Relaxed surfaces of Mn (I-43m)

Miller indices refer to the conventional cell with roughly a = 8.9 Å. A slab's termination, or an adsorbate's site, needn't be the most stable one. Unless it was free, the lattice is the bulk crystal's, which may come from another functional.

A (110) slab with N added as an adsorbate (Mn58N, net moment 9.5 μB), relaxed in RPBE with the first 29 atoms held:
59
Lattice="7.5412 0 0 -2.5137 7.1099 0 0 0 25.2208" pbc="T T F"
Mn 5.272 0.081 5.778
Mn 3.987 3.399 5.762
Mn 1.876 4.893 5.762
Mn -1.681 4.997 5.778
Mn 1.601 2.264 6.092
Mn 6.371 2.422 6.131
Mn 0.16 6.814 6.131
Mn 0.192 0.272 6.662
Mn 3.983 1.576 7.041
Mn 0.158 4.281 7.041
Mn 3.923 5.548 7.116
Mn 5.286 3.513 8.237
Mn 2.521 3.565 8.227
Mn 1.55 6.155 8.237
Mn 5.926 0.795 8.326
Mn 1.994 0.914 8.299
Mn 0.198 2.184 8.299
Mn -1.226 5.852 8.326
Mn 3.936 5.566 9.332
Mn 3.937 1.585 9.477
Mn 0.182 4.24 9.477
Mn 0.159 0.224 10.102
Mn 6.307 2.403 10.278
Mn 0.164 6.747 10.278
Mn 1.598 2.261 10.527
Mn 3.952 3.494 10.547
Mn 1.977 4.891 10.547
Mn 5.185 0.119 10.693
Mn -1.617 4.928 10.693
Mn 3.41 1.367 12.03
Mn 0.152 3.67 12.03
Mn 7.011 1.338 12.178
Mn 4.108 5.809 12.199
Mn -1.076 7.056 12.178
Mn 5.189 3.191 12.439
Mn 1.279 5.956 12.439
Mn 2.674 3.781 12.623
Mn 5.212 0.682 13.235
Mn -1.094 5.141 13.235
Mn 1.429 2.021 13.394
Mn 3.81 2.294 14.382
Mn 0.892 4.357 14.382
Mn 4.506 4.476 14.438
Mn 2.718 5.741 14.438
Mn 0 0 14.481
Mn 6.577 2.596 14.48
Mn 0.255 7.066 14.48
Mn 5.16 0.742 15.648
Mn 1.389 1.964 15.614
Mn -1.02 5.112 15.648
Mn 2.692 3.807 16.014
Mn 5.164 3.269 16.596
Mn 1.361 5.959 16.596
Mn 4.106 5.806 16.695
Mn 6.877 1.325 16.906
Mn 3.324 1.409 16.889
Mn 0.221 3.603 16.889
Mn -1.043 6.925 16.906
N 4.963 7.018 17.833

A (110) slab with H added as an adsorbate (HMn58, net moment 8.9 μB), relaxed in RPBE with the first 29 atoms held:
59
Lattice="7.5412 0 0 -2.5137 7.1099 0 0 0 25.2208" pbc="T T F"
Mn 5.272 0.081 5.778
Mn 3.987 3.399 5.762
Mn 1.876 4.893 5.762
Mn -1.681 4.997 5.778
Mn 1.601 2.264 6.092
Mn 6.371 2.422 6.131
Mn 0.16 6.814 6.131
Mn 0.192 0.272 6.662
Mn 3.983 1.576 7.041
Mn 0.158 4.281 7.041
Mn 3.923 5.548 7.116
Mn 5.286 3.513 8.237
Mn 2.521 3.565 8.227
Mn 1.55 6.155 8.237
Mn 5.926 0.795 8.326
Mn 1.994 0.914 8.299
Mn 0.198 2.184 8.299
Mn -1.226 5.852 8.326
Mn 3.936 5.566 9.332
Mn 3.937 1.585 9.477
Mn 0.182 4.24 9.477
Mn 0.159 0.224 10.102
Mn 6.307 2.403 10.278
Mn 0.164 6.747 10.278
Mn 1.598 2.261 10.527
Mn 3.952 3.494 10.547
Mn 1.977 4.891 10.547
Mn 5.185 0.119 10.693
Mn -1.617 4.928 10.693
Mn 3.412 1.371 12.027
Mn 0.155 3.674 12.027
Mn 7 1.335 12.175
Mn 4.11 5.812 12.198
Mn -1.075 7.045 12.175
Mn 5.192 3.191 12.443
Mn 1.278 5.959 12.443
Mn 2.674 3.781 12.617
Mn 5.203 0.682 13.246
Mn -1.091 5.133 13.246
Mn 1.424 2.014 13.379
Mn 3.799 2.299 14.39
Mn 0.901 4.348 14.39
Mn 4.505 4.468 14.432
Mn 2.711 5.737 14.432
Mn 0.008 0.012 14.469
Mn 6.579 2.589 14.491
Mn 0.248 7.066 14.491
Mn 1.409 1.992 15.602
Mn 5.176 0.727 15.683
Mn -1.04 5.122 15.683
Mn 2.714 3.839 16.071
Mn 5.19 3.24 16.591
Mn 4.125 5.834 16.618
Mn 1.325 5.973 16.591
Mn 6.922 1.308 16.897
Mn 3.327 1.429 16.934
Mn 0.238 3.613 16.934
Mn -1.074 6.962 16.897
H 4.937 6.982 17.868

A (110) slab with H added as an adsorbate (HMn58, net moment 7.2 μB), relaxed in RPBE with the first 29 atoms held:
59
Lattice="7.5412 0 0 -2.5137 7.1099 0 0 0 25.2208" pbc="T T F"
Mn 5.272 0.081 5.778
Mn 3.987 3.399 5.762
Mn 1.876 4.893 5.762
Mn -1.681 4.997 5.778
Mn 1.601 2.264 6.092
Mn 6.371 2.422 6.131
Mn 0.16 6.814 6.131
Mn 0.192 0.272 6.662
Mn 3.983 1.576 7.041
Mn 0.158 4.281 7.041
Mn 3.923 5.548 7.116
Mn 5.286 3.513 8.237
Mn 2.521 3.565 8.227
Mn 1.55 6.155 8.237
Mn 5.926 0.795 8.326
Mn 1.994 0.914 8.299
Mn 0.198 2.184 8.299
Mn -1.226 5.852 8.326
Mn 3.936 5.566 9.332
Mn 3.937 1.585 9.477
Mn 0.182 4.24 9.477
Mn 0.159 0.224 10.102
Mn 6.307 2.403 10.278
Mn 0.164 6.747 10.278
Mn 1.598 2.261 10.527
Mn 3.952 3.494 10.547
Mn 1.977 4.891 10.547
Mn 5.185 0.119 10.693
Mn -1.617 4.928 10.693
Mn 3.414 1.372 12.026
Mn 0.157 3.67 12.024
Mn 7.002 1.333 12.175
Mn 4.11 5.814 12.196
Mn -1.073 7.048 12.176
Mn 5.193 3.192 12.447
Mn 1.28 5.957 12.441
Mn 2.675 3.774 12.615
Mn 5.209 0.683 13.242
Mn -1.087 5.14 13.245
Mn 1.422 2.004 13.385
Mn 3.79 2.299 14.395
Mn 0.906 4.349 14.382
Mn 4.5 4.468 14.428
Mn 2.716 5.739 14.422
Mn 0.007 0.009 14.5
Mn 6.579 2.601 14.485
Mn 0.265 7.065 14.49
Mn 1.428 1.997 15.595
Mn 5.179 0.725 15.68
Mn -1.043 5.124 15.681
Mn 2.709 3.832 16.113
Mn 5.179 3.269 16.587
Mn 4.136 5.837 16.631
Mn 1.346 5.971 16.602
Mn 0.244 3.626 16.928
Mn -1.034 6.974 16.937
Mn 3.364 1.439 16.951
Mn 6.9 1.353 16.953
H 1.808 4.439 17.529
